Relaxed structures: Fm-3m LaSe(100) on Pnnm CuSe2(101)

2 cells of LaSe(100) on 1 of CuSe2(101), with [010] along [010]; the film is strained by +2.7% and +1.8% in the plane and −0.6% along its normal. The learned potential PET-MAD placed the film on the substrate, for up to three pairs of terminations. DFT then relaxed up to 6 Å on each side of the interface, with the rest of the substrate held and the rest of the film rigid, and the same atoms of each slab alone.

The interface (8 Cu, 8 La and 24 Se atoms), relaxed in r2SCAN+rVV10:
40
Lattice="6.1953 0 0 0 6.2471 0 0 0 35.84" pbc="T T F"
Se 0.744 2.771 6.67
Se 2.354 5.896 6.674
Cu 0.123 0.475 7.442
Cu 2.972 3.603 7.447
Se 3.843 1.189 7.677
Se 5.45 4.31 7.674
Se 0.748 0.565 9.809
Se 2.347 3.689 9.812
Cu 3.143 1.328 10.214
Cu 6.147 4.447 10.207
Se 5.468 2.075 10.83
Se 3.826 5.199 10.829
Se 2.347 1.426 12.902
Se 0.756 4.55 12.902
Cu 6.146 2.163 13.215
Cu 3.153 5.286 13.215
Se 3.817 2.998 13.911
Se 5.483 6.121 13.912
Cu 3.143 3.024 16.26
Cu 6.158 6.145 16.26
Se 0.875 2.158 16.844
Se 2.232 5.281 16.849
Se 3.93 0.755 17.003
Se 5.373 3.878 17.005
La 0.013 2.83 19.654
La 3.113 5.952 19.655
Se 3.098 2.839 20.105
Se 0.028 5.965 20.105
Se 0.015 2.818 22.897
Se 3.115 5.941 22.897
La 3.113 2.817 23.067
La 0.017 5.941 23.067
Se 3.113 2.816 26.018
Se 0.016 5.939 26.018
La 0.017 2.817 26.056
La 3.115 5.941 26.056
La 3.111 2.818 28.896
La 0.013 5.942 28.896
Se 0.015 2.818 29.174
Se 3.113 5.942 29.174

The strained slab of Fm-3m LaSe(100) alone (8 La and 8 Se atoms), relaxed in r2SCAN+rVV10:
16
Lattice="6.1953 0 0 0 6.2471 0 0 0 22.4" pbc="T T F"
Se 3.121 2.773 6.564
Se 0.024 5.897 6.564
La 0.022 2.773 6.845
La 3.119 5.897 6.845
Se 0.023 2.771 9.725
La 3.122 2.772 9.684
La 0.024 5.895 9.684
Se 3.121 5.894 9.725
La 0.025 2.771 12.718
Se 3.121 2.77 12.68
Se 0.024 5.894 12.68
La 3.122 5.895 12.718
La 3.119 2.773 15.558
La 0.021 5.896 15.558
Se 0.023 2.773 15.836
Se 3.121 5.896 15.836
